Relaxed surfaces of Hf5RbN6 (P63/mmc)

Miller indices refer to the conventional cell with roughly a = 3.2 Å, c = 34.4 Å. A slab's termination, or an adsorbate's site, needn't be the most stable one. Unless it was free, the lattice is the bulk crystal's, which may come from another functional.

A (0001) slab (20 Hf, 24 N and 4 Rb atoms), relaxed in r2SCAN:
48
Lattice="3.2344 0 0 0 5.6022 0 0 0 50.2451" pbc="T T F"
Rb 0 5.52 8.032
N 1.617 0.911 10.239
N 0 3.761 10.29
Hf 0 1.88 11.134
Hf 1.617 4.662 11.218
N 0 0.011 12.676
N 1.617 2.792 12.658
Hf 1.617 0.939 13.956
Hf 0 3.731 13.969
N 0 1.867 15.217
N 1.617 4.674 15.215
Hf 0 0.003 16.532
Hf 1.617 2.804 16.533
N 1.617 0.936 17.845
N 0 3.74 17.846
Hf 0 1.874 19.1
Hf 1.617 4.674 19.102
N 0 0.005 20.415
N 1.617 2.807 20.415
Hf 1.617 0.939 21.85
Hf 0 3.739 21.851
N 0 1.873 22.829
N 1.617 4.674 22.829
Rb 0 0.005 25.122
Rb 1.617 2.806 25.123
N 0 1.873 27.417
N 1.617 4.674 27.416
Hf 1.617 0.938 28.394
Hf 0 3.74 28.395
N 0 0.006 29.83
N 1.617 2.807 29.83
Hf 0 1.873 31.143
Hf 1.617 4.676 31.145
N 1.617 0.939 32.399
N 0 3.737 32.4
Hf 0 0.003 33.712
Hf 1.617 2.804 33.713
N 0 1.873 35.03
N 1.617 4.668 35.028
Hf 1.617 0.93 36.276
Hf 0 3.74 36.289
N 1.617 2.812 37.569
N 0 5.593 37.587
Hf 0 1.861 39.027
Hf 1.617 4.681 39.111
N 1.617 0.96 39.955
N 0 3.712 40.006
Rb 1.617 2.719 42.213

A (10-12) slab (40 Hf, 48 N and 8 Rb atoms), relaxed in r2SCAN with the first 36 atoms held:
96
Lattice="3.2344 0 0 0 34.799 0 0 0 26.9582" pbc="T T F"
N 0 12.216 11.472
N 1.617 29.615 11.472
Hf 0 1.334 11.589
Hf 1.617 21.443 12.031
N 0 27.084 12.005
Hf 0 16.047 12.097
Hf 1.617 33.446 12.097
N 0 5.009 12.189
Hf 1.617 10.65 12.163
Hf 0 30.76 12.605
N 1.617 2.478 12.722
N 0 19.878 12.722
N 1.617 14.607 12.808
N 0 9.534 12.927
Hf 1.617 27.899 13.084
N 0 34.585 13.229
Hf 1.617 18.433 13.432
Rb 1.617 7.121 13.479
Hf 0 13.21 13.526
Rb 0 24.521 13.479
N 1.617 31.856 13.73
Hf 0 3.743 13.874
N 1.617 22.108 14.032
N 1.617 11.765 14.236
N 0 17.035 14.15
N 0 29.164 14.236
Hf 1.617 0.883 14.354
Hf 0 20.992 14.796
N 1.617 26.633 14.77
Hf 0 10.199 14.927
Hf 1.617 15.596 14.861
Hf 0 32.995 14.861
N 1.617 4.558 14.953
Hf 1.617 30.309 15.369
N 0 2.027 15.486
N 1.617 19.427 15.486
Rb 0 25.398 7.424
Hf 0 14.082 8.222
Hf 0 4.26 8.473
N 1.617 22.986 8.562
N 1.617 32.707 8.579
N 1.617 12.694 8.696
Hf 1.617 1.589 8.911
N 0 17.797 8.881
N 0 29.87 8.956
N 1.617 5.238 9.24
Hf 1.617 16.633 9.247
Hf 0 22.027 9.246
N 1.617 27.091 9.212
Hf 0 33.618 9.296
Hf 0 11.318 9.562
Hf 1.617 30.823 9.585
N 0 2.852 10.029
Hf 0 28.01 9.989
Rb 0 7.645 10.148
N 1.617 10.082 10.103
N 0 15.11 10.092
N 1.617 20.297 10.072
Hf 0 19.03 10.499
N 1.617 0.19 10.567
Rb 1.617 24.923 10.707
Hf 1.617 13.703 10.784
N 0 32.333 11.108
Hf 1.617 4.171 11.159
N 0 22.513 11.278
N 1.617 17.496 11.413
N 0 14.146 15.545
N 1.617 9.13 15.681
Hf 0 27.471 15.799
N 1.617 34.108 15.85
Hf 0 17.939 16.174
Rb 0 6.72 16.251
N 0 31.452 16.392
Hf 1.617 12.612 16.459
Rb 1.617 23.997 16.81
N 0 11.345 16.886
N 1.617 16.532 16.866
N 0 21.56 16.855
N 1.617 28.791 16.929
Hf 1.617 3.633 16.969
Hf 0 0.819 17.373
Hf 1.617 20.325 17.396
N 0 4.551 17.746
Hf 1.617 9.616 17.712
Hf 0 15.009 17.711
N 0 26.405 17.718
Hf 1.617 32.823 17.662
N 1.617 1.772 18.002
Hf 0 30.054 18.047
N 1.617 13.845 18.077
N 0 18.948 18.262
N 0 8.656 18.397
N 0 33.734 18.379
Hf 1.617 27.383 18.485
Hf 1.617 17.56 18.737
Rb 1.617 6.245 19.535

A (10-13) slab (40 Hf, 48 N and 8 Rb atoms), relaxed in r2SCAN with the first 36 atoms held:
96
Lattice="3.2344 0 0 1.6172 35.3582 0 0 0 26.692" pbc="T T F"
Hf 1.617 17.623 11.417
Hf 3.234 29.977 11.556
N 1.617 10.913 11.698
N 1.617 3.673 11.849
Hf 1.617 27.088 11.81
Rb 3.234 23.689 11.94
N 3.234 16.174 12.024
N 3.234 1.108 12.182
Hf 3.234 9.298 12.264
N 1.617 21.241 12.302
N 3.234 33.742 12.477
Hf 1.617 14.683 12.62
N 1.617 30.983 12.763
N 1.617 8.126 12.938
Hf 3.234 20.069 12.976
N 3.234 28.259 13.058
N 3.234 13.192 13.217
Rb 3.234 5.677 13.3
Hf 1.617 2.279 13.43
N 1.617 25.694 13.392
N 1.617 18.454 13.543
Hf 1.617 34.748 13.684
Hf 1.617 11.743 13.823
Hf 3.234 32.03 13.981
Hf 3.234 16.958 14.138
Hf 1.617 29.312 14.277
N 3.234 10.247 14.418
Hf 3.234 26.423 14.531
N 3.234 3.007 14.569
N 1.617 15.509 14.744
Rb 1.617 23.024 14.661
N 1.617 0.442 14.903
Hf 1.617 8.633 14.985
N 3.234 20.575 15.023
N 1.617 33.077 15.198
Hf 3.234 14.018 15.341
N 1.617 28.551 8.005
Hf 1.617 3.264 8.065
Hf 3.234 0.577 8.25
N 1.617 19.624 8.448
Hf 1.617 13.028 8.561
Rb 1.617 24.299 8.582
Hf 3.234 33.273 8.615
Hf 3.234 18.512 8.838
Hf 1.617 30.472 8.826
N 3.234 4.16 8.945
N 3.234 11.601 8.945
Hf 3.234 27.996 9.151
N 1.617 16.825 9.403
N 1.617 1.722 9.499
Hf 1.617 10.173 9.718
N 3.234 22.188 9.669
Hf 3.234 15.381 9.808
N 1.617 34.357 9.782
Rb 1.617 6.467 10.019
Hf 1.617 21.058 10.075
N 3.234 31.653 10.099
N 3.234 8.909 10.169
N 1.617 13.929 10.534
N 3.234 26.424 10.584
N 1.617 28.957 10.59
Hf 3.234 2.939 10.756
Hf 1.617 0.072 10.9
N 3.234 18.986 10.892
Hf 3.234 12.48 11.085
Hf 1.617 32.685 11.195
N 3.234 30.349 15.269
Hf 1.617 19.414 15.645
N 3.234 7.516 15.655
N 1.617 27.654 15.695
Rb 1.617 5.06 16.032
N 1.617 12.505 15.956
N 3.234 25.035 16.082
N 3.234 17.795 16.228
Hf 3.234 1.943 16.528
Hf 3.234 10.923 16.734
Hf 3.234 34.455 16.71
Hf 1.617 16.216 16.85
Hf 1.617 31.645 16.993
N 1.617 9.625 17.057
Hf 1.617 26.08 17.196
Hf 3.234 28.777 17.244
N 3.234 0.032 17.391
N 1.617 2.808 17.368
N 3.234 14.862 17.416
Hf 3.234 7.831 17.723
N 3.234 32.59 17.651
N 1.617 19.813 17.788
Rb 3.234 22.206 17.817
N 1.617 29.793 17.849
Hf 1.617 13.29 17.967
N 3.234 26.959 18.144
Hf 3.234 18.6 18.209
N 1.617 6.824 18.33
N 3.234 12.129 18.4
Rb 3.234 4.32 19.286

A (10-12) slab (40 Hf, 48 N and 8 Rb atoms), relaxed in r2SCAN with the first 36 atoms held:
96
Lattice="3.2344 0 0 0 34.799 0 0 0 27.0523" pbc="T T F"
N 0 12.216 11.519
N 1.617 29.615 11.519
Hf 0 1.334 11.636
Hf 0 16.047 12.144
Hf 1.617 21.443 12.078
N 0 27.084 12.052
Hf 1.617 33.446 12.144
N 0 5.009 12.236
Hf 1.617 10.65 12.21
Hf 0 30.76 12.652
N 1.617 2.478 12.769
N 0 19.878 12.769
N 1.617 14.607 12.855
N 0 9.534 12.974
Hf 1.617 27.899 13.131
N 0 34.585 13.276
Rb 1.617 7.121 13.526
Hf 1.617 18.433 13.479
Rb 0 24.521 13.526
Hf 0 13.21 13.573
N 1.617 31.856 13.777
Hf 0 3.743 13.921
N 1.617 22.108 14.079
N 0 17.035 14.197
N 1.617 11.765 14.284
N 0 29.164 14.284
Hf 1.617 0.883 14.401
Hf 0 20.992 14.843
N 1.617 26.633 14.817
Hf 1.617 15.596 14.908
Hf 0 32.995 14.908
N 1.617 4.558 15
Hf 0 10.199 14.974
Hf 1.617 30.309 15.416
N 0 2.027 15.533
N 1.617 19.427 15.533
Rb 0 25.469 7.428
Hf 1.617 19.316 8.215
Hf 0 4.258 8.52
N 1.617 23.061 8.55
N 1.617 32.708 8.624
N 0 17.91 8.687
Hf 1.617 1.587 8.957
N 1.617 12.515 9.022
N 0 29.872 9.003
Hf 0 22.067 9.161
N 1.617 5.23 9.288
N 1.617 27.097 9.262
Hf 0 33.618 9.343
Hf 1.617 16.563 9.535
Hf 0 11.254 9.553
Hf 1.617 30.824 9.633
Hf 0 28.012 10.043
N 0 2.848 10.075
N 0 15.094 10.121
N 1.617 20.188 10.051
N 1.617 10.005 10.236
Rb 0 7.619 10.263
N 1.617 0.19 10.613
Hf 1.617 13.688 10.602
Rb 1.617 24.906 10.741
Hf 0 18.87 10.796
Hf 1.617 4.169 11.207
N 0 32.333 11.155
N 0 22.458 11.278
N 1.617 17.467 11.494
N 0 14.176 15.558
N 1.617 9.184 15.774
Hf 0 27.474 15.845
N 1.617 34.108 15.898
Rb 0 6.736 16.312
Hf 1.617 12.772 16.257
Hf 0 17.954 16.45
N 0 31.453 16.439
N 0 21.638 16.817
Rb 1.617 24.023 16.789
N 1.617 16.549 16.931
Hf 1.617 3.631 17.01
N 0 11.455 17.001
N 1.617 28.794 16.977
Hf 0 0.819 17.419
Hf 0 15.08 17.517
Hf 1.617 20.388 17.5
Hf 1.617 32.824 17.709
N 0 4.545 17.79
N 0 26.413 17.764
Hf 1.617 9.576 17.891
N 1.617 1.771 18.049
N 0 19.127 18.03
Hf 0 30.056 18.096
N 1.617 13.732 18.365
N 0 33.734 18.428
N 0 8.581 18.502
Hf 1.617 27.384 18.532
Hf 0 12.327 18.837
Rb 1.617 6.173 19.624

A (10-11) slab (40 Hf, 48 N and 8 Rb atoms), relaxed in r2SCAN with the first 36 atoms held:
96
Lattice="3.2344 0 0 1.6172 34.4592 0 0 0 27.1108" pbc="T T F"
N 1.617 30.135 11.507
Hf 3.234 19.374 11.566
N 1.617 10.463 11.776
Hf 1.617 34.004 11.822
N 3.234 23.085 11.869
N 3.234 3.413 12.138
Hf 1.617 14.175 12.079
N 3.234 27.655 12.241
N 1.617 18.038 12.394
Rb 3.234 8.102 12.52
Hf 3.234 31.366 12.544
Hf 1.617 22.034 12.72
N 1.617 0.771 12.859
N 3.234 12.792 12.903
Hf 1.617 4.767 13.185
Hf 3.234 16.66 13.218
Hf 1.617 28.554 13.251
N 3.234 20.529 13.534
N 1.617 32.55 13.577
Hf 1.617 11.287 13.717
Hf 3.234 1.954 13.892
Rb 3.234 25.218 13.916
N 1.617 15.282 14.043
N 3.234 5.666 14.195
N 3.234 29.907 14.298
Hf 1.617 19.146 14.358
N 3.234 10.236 14.568
Hf 3.234 33.776 14.614
N 1.617 22.857 14.66
N 1.617 3.186 14.93
Hf 3.234 13.947 14.87
N 1.617 27.427 15.033
N 3.234 17.811 15.186
Rb 1.617 7.875 15.312
Hf 1.617 31.139 15.336
Hf 3.234 21.807 15.511
Rb 3.234 25.8 7.749
Hf 3.234 3.777 7.995
Rb 1.617 7.904 8.242
Hf 1.617 11.834 8.326
N 3.234 20.879 8.327
N 3.234 5.616 8.486
N 1.617 15.626 8.7
N 3.234 10.758 8.917
Hf 1.617 19.861 8.879
N 3.234 30.36 8.984
N 1.617 23.62 9.104
Hf 3.234 14.495 9.176
Hf 3.234 34.167 9.201
N 1.617 3.491 9.382
N 1.617 27.581 9.455
N 3.234 18.263 9.746
Hf 3.234 22.608 9.671
Hf 1.617 31.284 9.66
N 3.234 0.906 10.082
N 1.617 12.983 10.142
Hf 3.234 28.525 10.175
Hf 1.617 16.887 10.275
Hf 3.234 5.091 10.47
N 1.617 20.594 10.849
N 3.234 32.82 10.812
Hf 1.617 2.172 11.016
Hf 3.234 11.452 10.964
Rb 1.617 25.468 11.123
N 3.234 15.529 11.228
N 1.617 5.933 11.423
N 3.234 0.571 15.639
N 1.617 12.692 15.588
Hf 1.617 16.437 15.913
Hf 3.234 4.587 15.95
Hf 3.234 28.314 15.975
N 1.617 20.293 16.3
N 3.234 32.323 16.345
Hf 3.234 10.765 16.702
Hf 1.617 1.796 16.802
N 3.234 15.086 16.76
N 1.617 5.421 17.042
N 1.617 29.683 17.032
Hf 3.234 18.807 17.147
N 1.617 9.721 17.301
Rb 1.617 24.926 17.268
N 3.234 22.46 17.556
Hf 1.617 33.669 17.643
N 3.234 3.065 17.652
Hf 1.617 13.422 17.677
N 1.617 17.476 17.936
N 3.234 27.336 17.907
N 1.617 0.319 18.154
N 3.234 12.364 18.152
Hf 1.617 21.349 18.158
Hf 3.234 31.06 18.237
Hf 3.234 16.136 18.543
Hf 1.617 4.254 18.605
Hf 1.617 28.329 18.655
N 1.617 32.051 18.893
Rb 3.234 8.236 19.117

A (10-10) slab (40 Hf, 48 N and 8 Rb atoms), relaxed in r2SCAN with the first 32 atoms held:
96
Lattice="3.2344 0 0 0 34.3451 0 0 0 26.1706" pbc="T T F"
N 0 1.306 11.685
Hf 0 5.316 11.685
Hf 0 11.857 11.685
N 0 15.866 11.685
Hf 0 19.742 11.685
N 0 23.466 11.685
N 0 28.051 11.685
Hf 0 31.775 11.685
Hf 1.617 2.57 12.618
N 1.617 6.294 12.618
N 1.617 10.879 12.618
Hf 1.617 14.603 12.618
N 1.617 18.479 12.618
Hf 1.617 22.488 12.618
Hf 1.617 29.03 12.618
N 1.617 33.039 12.618
Hf 0 0 13.552
N 0 3.882 13.552
Rb 0 8.586 13.552
N 0 13.291 13.552
Hf 0 17.173 13.552
N 0 21.054 13.552
Rb 0 25.759 13.552
N 0 30.463 13.552
N 1.617 1.306 14.486
Hf 1.617 5.316 14.486
Hf 1.617 11.857 14.486
N 1.617 15.866 14.486
Hf 1.617 19.742 14.486
N 1.617 23.466 14.486
N 1.617 28.051 14.486
Hf 1.617 31.775 14.486
Rb 0 8.586 6.122
Rb 0 25.759 7.35
N 0 3.938 8.247
N 0 13.235 8.247
Hf 0 17.307 8.194
Hf 0 34.211 8.194
N 0 21.064 8.302
N 0 30.453 8.302
Hf 1.617 5.119 8.939
Hf 1.617 12.054 8.939
Hf 1.617 20.066 8.86
N 1.617 23.804 8.906
N 1.617 27.714 8.906
Hf 1.617 31.452 8.86
N 1.617 1.157 8.953
N 1.617 16.016 8.953
Hf 0 22.828 9.549
Hf 0 28.69 9.549
Hf 0 2.555 9.655
Hf 0 14.618 9.655
N 0 6.228 9.848
N 0 10.944 9.848
N 0 18.444 9.893
N 0 33.073 9.893
Rb 1.617 8.586 10.362
N 1.617 3.835 10.75
N 1.617 13.337 10.75
Rb 1.617 25.759 10.775
Hf 1.617 0 10.872
Hf 1.617 17.173 10.872
N 1.617 20.914 10.889
N 1.617 30.604 10.889
Hf 0 2.597 15.393
Hf 0 14.576 15.393
Hf 0 22.501 15.358
Hf 0 29.017 15.358
N 0 6.284 15.516
N 0 10.889 15.516
N 0 18.468 15.462
N 0 33.05 15.462
N 1.617 3.793 16.119
N 1.617 13.38 16.119
N 1.617 21.056 16.315
N 1.617 30.462 16.315
Hf 1.617 0.048 16.474
Hf 1.617 17.125 16.474
Rb 1.617 8.586 16.781
Rb 1.617 25.759 16.875
N 0 1.346 17.224
N 0 15.826 17.224
Hf 0 5.074 17.313
Hf 0 12.099 17.313
Hf 0 19.591 17.416
N 0 23.329 17.355
N 0 28.189 17.355
Hf 0 31.927 17.416
N 1.617 18.519 17.969
Hf 1.617 22.283 18.034
Hf 1.617 29.235 18.034
N 1.617 32.999 17.969
Hf 1.617 2.74 18.115
Hf 1.617 14.433 18.115
N 1.617 4.773 18.539
N 1.617 12.4 18.539

A (10-11) slab (40 Hf, 48 N and 8 Rb atoms), relaxed in r2SCAN with the first 37 atoms held:
96
Lattice="3.2344 0 0 1.6172 34.4592 0 0 0 26.9278" pbc="T T F"
Hf 3.234 19.374 11.383
N 1.617 10.463 11.593
Hf 1.617 34.004 11.639
N 3.234 23.085 11.686
Hf 1.617 14.175 11.896
N 3.234 3.413 11.955
N 3.234 27.655 12.058
N 1.617 18.038 12.211
Rb 3.234 8.102 12.337
Hf 3.234 31.366 12.361
Hf 1.617 22.034 12.537
N 1.617 0.771 12.676
N 3.234 12.792 12.72
Hf 1.617 4.767 13.002
Hf 3.234 16.66 13.035
Hf 1.617 28.554 13.068
N 3.234 20.529 13.351
N 1.617 32.55 13.394
Hf 1.617 11.287 13.534
Hf 3.234 1.954 13.709
Rb 3.234 25.218 13.733
N 1.617 15.282 13.86
N 3.234 5.666 14.012
N 3.234 29.907 14.115
Hf 1.617 19.146 14.175
N 3.234 10.236 14.385
Hf 3.234 33.776 14.431
N 1.617 22.857 14.477
N 1.617 3.186 14.747
Hf 3.234 13.947 14.687
N 1.617 27.427 14.85
N 3.234 17.811 15.003
Rb 1.617 7.875 15.129
Hf 1.617 31.139 15.153
Hf 3.234 21.807 15.328
N 3.234 0.543 15.468
N 1.617 12.564 15.511
Rb 3.234 25.65 7.587
Hf 3.234 3.779 7.812
Rb 1.617 7.92 8.103
Hf 1.617 11.87 8.143
N 3.234 5.618 8.305
N 1.617 15.659 8.532
N 3.234 10.778 8.725
Hf 1.617 19.71 8.775
N 1.617 23.413 8.904
N 3.234 30.321 8.897
Hf 3.234 14.537 8.986
Hf 3.234 34.167 9.012
N 1.617 3.488 9.197
N 1.617 27.516 9.255
N 3.234 18.36 9.441
Hf 1.617 31.296 9.519
Hf 3.234 22.47 9.605
N 3.234 0.903 9.895
N 1.617 12.986 9.957
Hf 3.234 28.459 9.972
Hf 1.617 16.927 10.141
Hf 3.234 5.089 10.288
N 1.617 20.652 10.598
N 3.234 32.817 10.631
Hf 1.617 2.169 10.832
Hf 3.234 11.447 10.776
Rb 1.617 25.41 10.923
N 3.234 15.492 11.039
N 1.617 5.932 11.238
N 1.617 30.263 11.469
Hf 1.617 16.412 15.726
Hf 3.234 4.587 15.768
Hf 3.234 28.312 15.798
N 1.617 20.241 16.146
N 3.234 32.319 16.163
Hf 3.234 10.778 16.513
Hf 1.617 1.789 16.621
N 3.234 15.062 16.595
N 1.617 29.679 16.846
N 1.617 5.411 16.856
Rb 1.617 24.889 17.012
N 1.617 9.72 17.113
Hf 3.234 18.857 17.118
N 3.234 22.554 17.251
N 3.234 3.06 17.47
Hf 1.617 13.373 17.52
Hf 1.617 33.665 17.464
N 1.617 17.424 17.718
N 3.234 27.342 17.723
N 1.617 0.315 17.977
N 3.234 12.338 18.042
Hf 1.617 21.334 18.028
Hf 3.234 31.056 18.053
Hf 1.617 4.249 18.42
Hf 3.234 16.083 18.372
Hf 1.617 28.324 18.472
N 3.234 20.125 18.638
N 1.617 32.043 18.712
Rb 3.234 8.343 18.98
